Relaxed point defects in Hf8N5 (P-4m2)

Each is one defect in a periodic cell, named by the atoms that it adds and removes. Nearby atoms may have rearranged, and its site needn't be the most stable one. Unless it was free, the lattice is the bulk crystal's, which may come from another functional.

One interstitial Ga atom (GaHf40N25), relaxed in r2SCAN with the lattice free:
66
Lattice="0 0 9.212 9.046 -4.523 0 4.523 9.046 0" pbc="T T T"
Hf 4.525 -2.262 0.104
Hf 9.04 -2.239 0.083
Hf 9.044 2.247 0.092
Hf 4.529 2.276 0.092
Hf 4.533 6.762 0.083
Hf 0.002 0 2.133
Hf 4.508 0.014 2.25
Hf 9.021 0.021 2.222
Hf 4.553 4.502 2.222
Hf 9.065 4.508 2.25
N 4.525 -2.262 2.261
Hf 6.769 -2.243 2.343
N 9.043 -2.229 2.251
Hf 11.301 2.227 2.344
Hf 2.272 2.296 2.344
N 4.53 2.268 2.257
Hf 6.787 2.261 2.346
N 9.043 2.254 2.257
N 4.531 6.752 2.251
Hf 6.804 6.766 2.343
Hf 4.525 -2.262 4.485
Hf 9.03 -2.056 4.467
Hf 9.02 2.203 4.497
Hf 4.553 2.32 4.497
Hf 4.543 6.579 4.467
N 6.752 -2.228 4.603
Ga 0.002 0 4.601
N 11.276 2.227 4.598
N 2.297 2.296 4.598
N 6.787 2.261 4.601
N 6.821 6.751 4.603
Hf 2.469 0.018 4.734
Hf 6.729 0.028 4.704
Hf 2.264 4.523 4.716
Hf 6.845 4.495 4.704
Hf 11.104 4.505 4.734
Hf 6.752 -2.253 6.857
N 6.78 0.005 6.944
Hf 11.291 2.244 6.858
Hf 2.282 2.279 6.858
Hf 6.787 2.261 6.855
N 2.264 4.523 6.94
N 6.794 4.518 6.944
Hf 6.821 6.776 6.857
N 2.296 0.005 6.95
Hf 4.546 0.027 6.979
Hf 9.034 -0.017 6.952
Hf 4.54 4.54 6.952
Hf 9.027 4.495 6.979
N 11.278 4.517 6.95
Hf 0.002 0 7.068
Hf 2.286 0.008 9.118
Hf 6.772 0.004 9.109
Hf 2.264 4.523 9.098
Hf 6.801 4.519 9.109
Hf 11.287 4.515 9.118
N 6.773 -2.253 9.203
N 0.002 0 9.207
N 4.52 0.009 9.211
N 9.039 -0.005 9.202
N 11.301 2.248 9.21
N 2.272 2.275 9.21
N 6.787 2.261 9.207
N 4.535 4.528 9.202
N 9.053 4.514 9.211
N 6.8 6.776 9.203
